Relaxed structures: I4/mcm Ta2Si(211) on Im-3m W(110)

1 cell of Ta2Si(211) on 6 of W(110), with [1-1-1] along [1-13]; the film is strained by +4.6% and +2.4% in the plane and −2.1% along its normal. The learned potential PET-MAD placed the film on the substrate, for up to three pairs of terminations. DFT then relaxed up to 6 Å on each side of the interface, with the rest of the substrate held and the rest of the film rigid, and the same atoms of each slab alone.

The interface (10 Si, 20 Ta and 36 W atoms), relaxed in r2SCAN+rVV10:
66
Lattice="0.9119 5.1584 0 -8.2069 0 0 0 0 38.4" pbc="T T F"
W -7.294 1.292 7.436
W -4.559 1.292 7.436
W -1.823 1.292 7.436
W -5.47 3.872 7.436
W -2.735 3.872 7.436
W 0.001 3.872 7.436
W -8.206 0.001 9.588
W -5.47 0.001 9.588
W -2.734 0.001 9.588
W -6.382 2.58 9.588
W -3.646 2.58 9.588
W -0.911 2.58 9.588
W -7.295 1.29 11.816
W -4.559 1.29 11.816
W -1.824 1.29 11.816
W -5.471 3.869 11.816
W -2.736 3.869 11.816
W 0 3.869 11.816
W -6.383 2.581 14.038
W -3.645 2.578 14.047
W 0.905 5.153 14.049
W -5.465 0.002 14.051
W -0.92 2.575 14.054
W -1.826 5.156 14.055
W -7.302 1.287 16.264
W -4.557 1.282 16.285
W -1.835 1.292 16.304
W -5.457 3.872 16.253
W -2.736 3.863 16.316
W -0.012 3.863 16.276
W -0.011 0.019 18.433
W -6.36 2.597 18.404
W -3.685 2.505 18.519
W -1.852 5.126 18.523
W -0.88 2.584 18.613
W -4.593 5.136 18.557
Si -7.162 1.353 20.339
Ta -2.896 3.646 20.717
Ta -1.445 0.741 20.892
Ta -6.041 3.937 20.858
Ta -4.628 1.222 21.074
Si -0.423 3.201 21.383
Si -2.066 4.881 22.732
Ta -7.131 1.58 22.898
Ta -4.54 3.927 23.229
Ta -2.103 2.21 23.284
Ta 0.406 4.43 23.616
Si -4.611 1.273 23.787
Si -6.218 2.856 25.028
Ta -2.104 4.804 25.266
Ta -6.241 0.217 25.621
Ta -0.49 1.902 25.585
Ta -3.765 2.527 25.971
Si 0.403 4.411 26.211
Si -2.145 0.859 27.373
Ta -6.227 2.809 27.676
Ta -1.276 3.339 28.02
Ta -3.77 5.074 27.952
Ta -7.809 0.485 28.344
Si -3.756 2.442 28.522
Ta -2.085 0.871 29.938
Si -5.366 4.043 29.991
Ta -5.364 1.361 30.226
Ta 0.314 3.099 30.227
Ta -2.71 3.719 30.459
Si -7.875 0.522 31.001

The strained slab of I4/mcm Ta2Si(211) alone (10 Si and 20 Ta atoms), relaxed in r2SCAN+rVV10:
30
Lattice="0.9119 5.1584 0 -8.2069 0 0 0 0 24" pbc="T T F"
Si -6.975 1.507 6.613
Ta -3.046 3.413 7.214
Ta -1.208 0.636 7.414
Ta -6.103 4.119 7.404
Si -0.409 3.133 7.544
Ta -4.643 1.135 7.67
Si -2.023 4.817 9.077
Ta -7.096 1.585 9.278
Ta -2.021 2.186 9.605
Ta -4.52 3.914 9.615
Ta 0.419 4.38 9.935
Si -4.563 1.23 10.235
Si -6.211 2.818 11.427
Ta -2.07 4.731 11.653
Ta -6.233 0.178 12.01
Ta -0.482 1.863 11.974
Ta -3.756 2.488 12.36
Si 0.412 4.372 12.6
Si -2.136 0.82 13.762
Ta -6.219 2.77 14.065
Ta -3.761 5.035 14.341
Ta -1.267 3.3 14.409
Ta -7.8 0.446 14.733
Si -3.747 2.403 14.911
Ta -2.076 0.832 16.327
Si -5.357 4.004 16.38
Ta -5.356 1.321 16.615
Ta 0.323 3.059 16.616
Ta -2.701 3.68 16.848
Si -7.866 0.483 17.39
